Relaxed surfaces of MnSnCu2O4 (P2/m)

Miller indices refer to the conventional cell with roughly a = 5.6 Å, b = 3.2 Å, c = 6.0 Å, beta = 108.1°. A slab's termination, or an adsorbate's site, needn't be the most stable one. Unless it was free, the lattice is the bulk crystal's, which may come from another functional.

A (11-1) slab (16 Cu, 8 Mn, 32 O and 8 Sn atoms), relaxed in r2SCAN:
64
Lattice="6.8754 0 0 -0.6068 11.3193 0 0 0 23.4802" pbc="T T F"
O 1.218 4.771 7.239
O 4.352 10.431 7.239
O 6.531 2.089 7.271
O 2.789 7.749 7.271
Cu 3.439 0.005 7.763
Mn 6.651 0.133 7.811
Sn 1.404 2.878 7.834
Cu -0.302 5.665 7.763
Mn 2.91 5.792 7.811
Sn 4.538 8.538 7.834
Cu 4.992 2.819 7.869
Cu 1.251 8.478 7.869
O 1.887 0.909 8.151
O 5.021 6.569 8.15
O 3.387 3.574 8.328
O -0.354 9.233 8.328
O 6.489 0.1 9.924
O 1.201 3.072 9.885
O 2.748 5.76 9.923
O 4.336 8.731 9.885
Mn 1.558 0.949 10.381
Sn 3.104 3.799 10.391
Mn 4.693 6.608 10.381
Sn 6.238 9.459 10.391
Cu 4.963 0.985 10.462
Cu 6.521 3.79 10.512
Cu 1.222 6.644 10.461
Cu 2.78 9.45 10.512
O 3.423 1.863 10.945
O -0.318 7.523 10.945
O 4.95 4.545 11.04
O 1.209 10.205 11.04
O 2.681 4.087 12.441
O 5.816 9.747 12.441
O 1.074 1.109 12.535
O 4.208 6.769 12.535
Cu 6.409 1.988 13.019
Cu 1.11 4.842 12.968
Cu 2.668 7.647 13.019
Cu 4.244 10.502 12.968
Mn 2.938 2.024 13.099
Sn 4.527 4.833 13.089
Mn 6.073 7.683 13.099
Sn 0.786 10.492 13.089
O 4.883 2.872 13.557
O 6.43 5.56 13.595
O 1.142 8.532 13.557
O 2.688 11.22 13.595
O 4.244 5.058 15.152
O 0.503 10.718 15.152
O 2.61 2.063 15.33
O 5.744 7.723 15.33
Sn 3.093 0.094 15.646
Cu 6.38 0.154 15.611
Cu 2.639 5.813 15.611
Sn 6.227 5.754 15.646
Mn 4.721 2.84 15.67
Cu 1.058 2.967 15.717
Mn 0.98 8.5 15.669
Cu 4.192 8.627 15.717
O 4.842 0.883 16.21
O 6.413 3.861 16.241
O 1.1 6.543 16.21
O 2.672 9.521 16.241

A (010) slab (16 Cu, 8 Mn, 32 O and 8 Sn atoms), relaxed in r2SCAN with the first 32 atoms held:
64
Lattice="5.6169 0 0 1.6134 11.4818 0 0 0 25.5158" pbc="T T F"
Sn 2.808 0 10.35
O 4.569 1.03 10.35
Cu 4.616 2.87 10.35
O 4.663 4.711 10.35
Sn 0.807 5.741 10.35
O 2.567 6.771 10.35
Cu 2.614 8.611 10.35
O 2.661 10.452 10.35
Mn 0 0 11.955
O 1.95 1.052 11.955
Cu 1.808 2.87 11.955
O 1.665 4.689 11.955
Mn 3.615 5.741 11.955
O 5.565 6.793 11.955
Cu 5.423 8.611 11.955
O 5.281 10.43 11.955
Sn 2.808 0 13.56
O 4.569 1.03 13.56
Cu 4.616 2.87 13.56
O 4.663 4.711 13.56
Sn 0.807 5.741 13.56
O 2.567 6.771 13.56
Cu 2.614 8.611 13.56
O 2.661 10.452 13.56
Mn 0 0 15.166
O 1.95 1.052 15.166
Cu 1.808 2.87 15.166
O 1.665 4.689 15.166
Mn 3.615 5.741 15.166
O 5.565 6.793 15.166
Cu 5.423 8.611 15.166
O 5.281 10.43 15.166
Sn 2.808 0 7.053
Sn 0.807 5.741 7.053
O 4.728 1.074 7.585
O 4.504 4.667 7.585
O 2.726 6.815 7.585
O 2.502 10.408 7.585
Cu 4.616 2.87 7.753
Cu 2.614 8.611 7.753
Mn 0 0 8.802
O 1.881 1.049 8.824
O 1.734 4.692 8.824
Mn 3.615 5.741 8.802
O 5.496 6.79 8.824
O 5.349 10.432 8.824
Cu 1.808 2.87 8.895
Cu 5.423 8.611 8.895
Cu 4.616 2.871 16.579
Cu 2.614 8.611 16.579
O 4.581 1.06 16.656
O 4.651 4.681 16.656
O 2.579 6.801 16.656
O 2.65 10.422 16.656
Sn 2.808 0 16.849
Sn 0.807 5.741 16.849
Mn 0 0 18.149
Cu 1.808 2.87 18.058
Mn 3.615 5.741 18.149
Cu 5.423 8.611 18.058
O 1.677 1.055 18.169
O 1.938 4.686 18.169
O 5.292 6.796 18.169
O 5.553 10.427 18.169

A (100) slab (8 Cu, 4 Mn, 16 O and 4 Sn atoms), relaxed in r2SCAN with the first 16 atoms held:
32
Lattice="6.4204 0 0 3.2102 6.0799 0 0 0 23.3505" pbc="T T F"
O 4.815 4.763 9.606
O 8.026 4.763 9.606
Mn 0 0 10.257
Mn 3.21 0 10.257
Cu 1.605 3.04 10.257
Cu 4.815 3.04 10.257
O 1.605 1.317 10.907
O 4.815 1.317 10.907
O 3.21 5.729 12.444
O 6.42 5.729 12.444
Sn 1.605 0.925 12.908
Sn 4.815 0.925 12.908
Cu 3.21 3.965 12.908
Cu 6.42 3.965 12.908
O 3.21 2.201 13.373
O 6.42 2.201 13.373
O 3.21 3.895 7.052
O 6.42 3.895 7.052
Cu 3.21 2.155 7.613
Cu 6.42 2.155 7.613
Sn 4.815 5.078 7.605
Sn 8.026 5.078 7.605
O 3.21 0.361 7.96
O 6.42 0.361 7.96
O 1.605 0.543 14.945
O 4.815 0.543 14.945
Cu 4.815 4.793 15.335
Cu 8.026 4.793 15.335
Mn 3.21 1.967 15.515
Mn 6.42 1.967 15.515
O 4.815 3.054 15.865
O 8.026 3.054 15.865

A (31-1) slab (28 Cu, 14 Mn, 56 O and 14 Sn atoms), relaxed in r2SCAN:
112
Lattice="6.8754 0 0 -1.4866 18.6222 0 0 0 24.1567" pbc="T T F"
Sn 3.176 4.764 7.096
Sn 2.432 14.075 7.096
O 1.219 3.766 7.443
O 0.476 13.077 7.443
O 1.838 0.719 7.492
Mn -0.704 9.156 7.454
O 1.095 10.03 7.492
Mn -1.447 18.467 7.455
O 5.191 5.788 7.686
O 4.363 8.361 7.687
Cu 2.715 9.163 7.709
O 4.447 15.099 7.686
O 3.62 17.672 7.687
Cu 1.972 18.474 7.709
Cu -0.198 4.821 7.764
Cu -0.942 14.132 7.764
O 3.475 3.255 8.707
O 2.731 12.566 8.706
Sn 1.591 2.306 8.771
O 2.939 6.143 8.836
Sn 0.848 11.617 8.77
O 2.196 15.454 8.836
Cu 5.004 2.303 8.937
Mn 4.699 6.984 8.902
Cu 4.261 11.614 8.937
Mn 3.956 16.295 8.902
O 6.56 1.343 8.993
Cu 1.307 6.993 9.047
O 5.817 10.654 8.993
Cu 0.564 16.305 9.047
O -0.359 7.843 9.108
O -1.102 17.154 9.108
O 1.937 0.918 10.417
O 1.252 3.583 10.401
Mn 3.157 4.603 10.376
Cu -0.238 4.681 10.414
Cu 2.734 9.24 10.433
O 1.194 10.229 10.417
O 0.508 12.894 10.401
Mn 2.414 13.914 10.376
Cu -0.981 13.992 10.414
Cu 1.99 18.551 10.433
Sn 0.074 0.008 10.538
O 5.101 5.75 10.472
O 4.32 8.302 10.521
Sn -0.67 9.319 10.538
O 4.358 15.061 10.472
O 3.577 17.613 10.521
O 6.56 1.258 12.073
Mn 1.635 2.311 12.078
Cu 5.073 2.311 12.078
O 3.586 3.365 12.084
O 2.838 6.014 12.094
Cu 1.264 6.967 12.078
Sn 4.701 6.967 12.078
O -0.31 7.92 12.063
O 5.816 10.569 12.072
Mn 0.892 11.622 12.078
Cu 4.33 11.622 12.078
O 2.843 12.676 12.084
O 2.095 15.325 12.094
Cu 0.52 16.278 12.078
Sn 3.958 16.278 12.078
O -1.054 17.231 12.063
Sn 3.197 4.615 13.619
O 5.083 5.632 13.636
Sn 2.454 13.926 13.619
O 4.34 14.943 13.636
O 1.334 3.705 13.739
Cu -0.206 4.694 13.723
O 4.302 8.184 13.685
Cu 2.765 9.253 13.743
O 0.59 13.016 13.74
Cu -0.95 14.005 13.723
O 3.558 17.495 13.685
Cu 2.022 18.564 13.743
Mn 0.113 0.02 13.781
O 2.019 1.04 13.756
Mn -0.63 9.331 13.781
O 1.276 10.351 13.756
O 2.886 6.091 15.048
O 2.143 15.402 15.048
Cu 1.22 6.94 15.11
Cu 0.477 16.252 15.11
Cu 5.142 2.32 15.22
O 3.586 3.28 15.164
Cu 4.399 11.631 15.22
O 2.843 12.591 15.164
Mn 4.704 6.95 15.255
O -0.411 7.791 15.32
Mn 3.961 16.261 15.255
O -1.155 17.102 15.32
Sn 1.68 2.317 15.386
Sn 0.936 11.628 15.386
O 6.671 1.367 15.45
O 5.928 10.678 15.45
Cu -0.187 4.771 16.448
Cu 2.726 9.113 16.393
Cu -0.931 14.082 16.448
Cu 1.982 18.424 16.393
O 5.04 5.573 16.47
O 4.212 8.146 16.471
O 4.296 14.884 16.47
O 3.469 17.457 16.47
O 2.051 0.857 16.714
O 1.432 3.904 16.665
Mn 3.231 4.777 16.702
O 1.308 10.168 16.714
O 0.689 13.215 16.665
Mn 2.488 14.089 16.702
Sn -0.648 9.17 17.06
Sn -1.392 18.481 17.06
